Relaxed structures: Fd-3m ZnAl2O4(111) on P-3m1 MgAl2C2(0001)

2 cells of ZnAl2O4(111) on 6 of MgAl2C2(0001), with [1-10] along [1-100]; the film is strained by +2.3% and +2.3% in the plane and −1.1% along its normal. The learned potential PET-MAD placed the film on the substrate, for up to three pairs of terminations. DFT then relaxed up to 6 Å on each side of the interface, with the rest of the substrate held and the rest of the film rigid, and the same atoms of each slab alone.

The interface (80 Al, 48 C, 24 Mg, 64 O and 16 Zn atoms), relaxed in r2SCAN+rVV10:
232
Lattice="0 5.8304 0 -10.0986 0 0 0 0 53.76" pbc="T T F"
Al -8.416 0.975 6.552
Al -5.05 0.975 6.552
Al -1.684 0.975 6.552
Al -6.733 3.891 6.552
Al -3.367 3.891 6.552
Al -0.001 3.891 6.552
C -6.733 1.946 6.983
C -3.367 1.946 6.983
C 0 1.946 6.983
C -8.416 4.861 6.983
C -5.05 4.861 6.983
C -1.683 4.861 6.983
Mg -6.731 0.004 8.569
Mg -3.365 0.004 8.569
Mg 0.001 0.004 8.569
Mg -8.415 2.919 8.569
Mg -5.048 2.919 8.569
Mg -1.682 2.919 8.569
C -8.415 0.973 10.125
C -5.049 0.973 10.125
C -1.682 0.973 10.125
C -6.732 3.888 10.125
C -3.365 3.888 10.125
C 0.001 3.888 10.125
Al -6.733 1.945 10.586
Al -3.367 1.945 10.586
Al -0.001 1.945 10.586
Al -8.416 4.86 10.586
Al -5.05 4.86 10.586
Al -1.684 4.86 10.586
Al -8.415 0.972 12.317
Al -5.049 0.972 12.317
Al -1.683 0.972 12.317
Al -6.732 3.887 12.317
Al -3.366 3.887 12.317
Al 0 3.887 12.317
C -6.732 1.944 12.782
C -3.366 1.944 12.782
C 0 1.944 12.782
C -8.415 4.859 12.782
C -5.049 4.859 12.782
C -1.683 4.859 12.782
Mg -6.732 0 14.336
Mg -3.366 0 14.336
Mg 0 0 14.336
Mg -8.415 2.915 14.336
Mg -5.049 2.915 14.336
Mg -1.683 2.915 14.336
C -8.415 0.972 15.889
C -5.049 0.972 15.889
C -1.683 0.972 15.889
C -6.732 3.887 15.889
C -3.366 3.887 15.889
C 0 3.887 15.889
Al -6.732 1.944 16.354
Al -3.366 1.944 16.354
Al 0 1.944 16.354
Al -8.415 4.859 16.354
Al -5.049 4.859 16.354
Al -1.683 4.859 16.354
Al -8.415 0.972 18.078
Al -5.049 0.972 18.078
Al -1.683 0.972 18.078
Al -6.732 3.887 18.078
Al -3.366 3.887 18.078
Al 0 3.887 18.078
C -6.732 1.944 18.542
C -3.366 1.944 18.542
C 0 1.944 18.542
C -8.415 4.859 18.542
C -5.049 4.859 18.542
C -1.683 4.859 18.542
Mg -6.732 0 20.096
Mg -3.366 0 20.096
Mg 0 0 20.096
Mg -8.415 2.915 20.096
Mg -5.049 2.915 20.096
Mg -1.683 2.915 20.096
C -8.415 0.972 21.649
C -5.049 0.972 21.649
C -1.683 0.972 21.649
C -6.732 3.887 21.649
C -3.366 3.887 21.649
C 0 3.887 21.649
Al -6.732 1.944 22.114
Al -3.366 1.944 22.114
Al 0 1.944 22.114
Al -8.415 4.859 22.114
Al -5.049 4.859 22.114
Al -1.683 4.859 22.114
Al -1.701 0.994 23.842
Al -6.711 3.876 23.832
Al -3.368 3.927 23.827
Al -0.017 3.877 23.842
Al -8.412 0.921 23.879
Al -5.037 0.986 23.858
C -10.091 1.926 24.315
C -6.74 1.936 24.33
C -3.364 1.979 24.286
C -8.407 4.819 24.316
C -5.056 4.866 24.291
C -1.685 4.879 24.273
Mg -8.417 2.917 25.704
Mg -4.847 2.945 25.889
Mg -1.831 3.037 25.89
Mg -6.484 5.722 25.909
Mg -0.266 5.749 25.869
Mg -3.387 0.03 26.048
C -3.384 3.906 27.302
C -0.102 3.94 27.256
C -4.966 0.954 27.423
C -1.691 0.979 27.539
C -6.744 3.918 27.536
C -8.408 1.003 27.587
Al -6.586 1.947 27.717
Al -0.066 2.058 27.658
Al -8.521 4.789 27.665
Al -3.378 2.099 28.154
Al -4.898 4.835 28.189
Al -1.82 4.782 28.15
Al -8.41 1.008 29.486
Zn -1.541 1.025 29.675
Zn -6.883 3.924 29.651
O -2.821 2.418 30.032
O -2.301 5.094 29.992
O -4.972 4.188 30.052
O -7.649 2.31 30.445
O -9.891 1.025 30.468
O -5.146 1.042 30.466
O -10.017 3.886 30.518
O -7.697 5.523 30.45
Al -4.212 2.431 31.243
Al -1.637 3.948 31.262
Al -4.302 5.408 31.279
Al -6.684 1.029 31.523
Al -9.284 2.508 31.539
Al -9.279 5.324 31.528
O -3.374 3.933 32.136
O -8.407 1.017 32.44
O -3.55 0.979 32.409
O -5.745 2.342 32.506
O -0.81 2.645 32.498
O -0.776 5.206 32.51
O -5.782 5.548 32.523
O -8.617 3.919 32.596
Zn -1.716 1.004 33.1
Zn -6.718 3.929 33.126
Al -5.014 1.019 33.703
Al -0.046 3.929 33.743
Zn -3.379 3.933 34.211
Zn -8.423 1.016 34.387
O -6.55 1.01 34.929
O -4.303 2.297 34.926
O -9.36 2.65 34.925
O -1.501 3.925 34.929
O -9.353 5.213 34.926
O -4.311 5.565 34.925
O -1.684 1.011 35.046
O -6.733 3.926 35.046
Al -3.371 1.012 36.009
Al -5.895 2.471 36.009
Al -0.848 2.471 36.007
Al -8.421 3.928 36.009
Al -5.897 5.386 36.007
Al -0.846 5.387 36.009
O -5.058 1.015 36.97
O -0.009 3.931 36.97
O -0.193 1.018 37.087
O -2.432 2.294 37.092
O -7.487 2.643 37.091
O -5.242 3.934 37.087
O -7.481 5.209 37.092
O -2.438 5.558 37.091
Zn -8.417 1.011 37.7
Zn -3.368 3.926 37.7
Al -1.688 1.014 38.31
Al -6.738 3.929 38.31
Zn -5.058 1.016 38.92
Zn -0.009 3.931 38.92
O -3.184 1.01 39.533
O -0.937 2.297 39.531
O -5.994 2.65 39.529
O -8.233 3.925 39.533
O -5.986 5.213 39.531
O -0.945 5.565 39.529
O -8.416 1.011 39.65
O -3.367 3.926 39.65
Al -0.005 1.012 40.613
Al -7.58 2.471 40.611
Al -2.529 2.471 40.613
Al -5.054 3.928 40.613
Al -7.578 5.387 40.613
Al -2.531 5.386 40.611
O -1.692 1.015 41.574
O -6.741 3.931 41.574
O -6.925 1.018 41.691
O -9.164 2.294 41.696
O -4.121 2.643 41.695
O -1.876 3.934 41.691
O -4.115 5.209 41.696
O -9.171 5.558 41.695
Zn -0.008 3.926 42.347
Zn -5.043 1.01 42.366
Al -8.38 1.013 42.904
Al -3.402 3.927 42.927
Zn -1.741 1.012 43.497
Zn -6.679 3.928 43.532
O -9.953 1.013 44.14
O -7.701 2.325 44.096
O -2.587 2.64 44.097
O -4.837 3.927 44.127
O -2.588 5.215 44.098
O -7.702 5.531 44.095
O -5.07 1.01 44.278
O -0.009 3.929 44.397
Al -9.183 2.389 45.186
Al -1.819 3.927 45.158
Al -9.185 5.468 45.186
Al -6.694 1.011 45.371
Al -4.256 2.466 45.351
Al -4.254 5.388 45.35
O -8.433 1.012 46.152
O -3.513 1.012 46.212
O -5.849 2.346 46.247
O -3.336 3.926 46.161
O -5.847 5.508 46.246
O -8.56 3.925 46.44
O -0.727 2.583 46.474
O -0.726 5.274 46.481
Zn -1.779 1.014 46.592
Zn -6.615 3.928 46.63
Al -10.08 3.923 47.223

The strained slab of Fd-3m ZnAl2O4(111) alone (32 Al, 64 O and 16 Zn atoms), relaxed in r2SCAN+rVV10:
112
Lattice="0 5.8304 0 -10.0986 0 0 0 0 32" pbc="T T F"
Al -8.447 1.019 7.151
Zn -1.829 1.018 7.689
Zn -6.636 3.934 7.704
O -7.704 2.381 7.808
O -7.703 5.488 7.809
O -9.978 1.018 7.874
O -5.103 1.019 8.142
O -2.584 2.599 8.072
O -4.914 3.934 8.104
O -2.584 5.269 8.072
O -10.095 3.934 8.155
Al -4.181 2.481 8.973
Al -1.738 3.933 8.956
Al -4.181 5.387 8.973
Al -9.346 2.563 9.127
Al -9.347 5.306 9.128
Al -6.6 1.018 9.168
O -8.411 1.019 9.898
O -3.36 3.934 10.036
O -3.594 1.019 10.181
O -5.837 2.307 10.212
O -0.723 2.626 10.211
O -8.58 3.934 10.163
O -0.723 5.242 10.213
O -5.837 5.56 10.21
Zn -1.75 1.019 10.791
Zn -6.691 3.934 10.822
Al -5.022 1.019 11.395
Al -0.048 3.934 11.417
Zn -8.418 1.02 11.979
Zn -3.383 3.935 11.955
O -6.55 1.013 12.62
O -4.303 2.301 12.618
O -9.36 2.653 12.616
O -1.5 3.928 12.62
O -9.352 5.216 12.618
O -4.311 5.568 12.616
O -1.684 1.014 12.737
O -6.733 3.929 12.737
Al -3.371 1.016 13.7
Al -5.895 2.475 13.7
Al -0.848 2.474 13.699
Al -8.42 3.931 13.7
Al -5.897 5.389 13.699
Al -0.846 5.39 13.7
O -5.058 1.019 14.661
O -0.009 3.934 14.661
O -0.193 1.022 14.778
O -2.431 2.297 14.783
O -7.487 2.646 14.782
O -5.242 3.937 14.778
O -7.481 5.212 14.783
O -2.438 5.561 14.782
Zn -8.416 1.014 15.391
Zn -3.367 3.93 15.391
Al -1.688 1.017 16.001
Al -6.737 3.932 16.001
Zn -5.058 1.019 16.611
Zn -0.009 3.934 16.611
O -3.183 1.013 17.224
O -0.937 2.301 17.222
O -5.994 2.653 17.22
O -8.233 3.928 17.224
O -5.986 5.216 17.222
O -0.944 5.568 17.22
O -8.416 1.014 17.341
O -3.367 3.929 17.341
Al -0.005 1.016 18.304
Al -7.58 2.474 18.303
Al -2.529 2.475 18.304
Al -5.054 3.931 18.304
Al -7.578 5.39 18.304
Al -2.531 5.389 18.303
O -1.692 1.019 19.265
O -6.741 3.934 19.265
O -6.925 1.022 19.382
O -9.164 2.297 19.387
O -4.121 2.646 19.386
O -1.876 3.937 19.382
O -4.114 5.212 19.387
O -9.17 5.561 19.386
Zn -0.007 3.929 20.038
Zn -5.042 1.014 20.057
Al -8.38 1.016 20.595
Al -3.402 3.931 20.618
Zn -1.74 1.015 21.188
Zn -6.679 3.931 21.224
O -9.952 1.016 21.831
O -7.701 2.328 21.788
O -2.587 2.644 21.788
O -4.837 3.93 21.818
O -2.588 5.218 21.789
O -7.701 5.534 21.786
O -5.07 1.014 21.969
O -0.008 3.932 22.089
Al -1.819 3.93 22.85
Al -9.183 2.393 22.877
Al -9.184 5.471 22.877
Al -4.255 2.47 23.042
Al -4.254 5.391 23.042
Al -6.694 1.014 23.063
O -8.432 1.015 23.843
O -3.513 1.016 23.903
O -5.849 2.349 23.938
O -3.336 3.93 23.853
O -5.846 5.511 23.937
O -8.559 3.929 24.131
O -0.727 2.586 24.166
O -0.726 5.277 24.172
Zn -1.778 1.017 24.283
Zn -6.615 3.931 24.321
Al -10.08 3.926 24.914
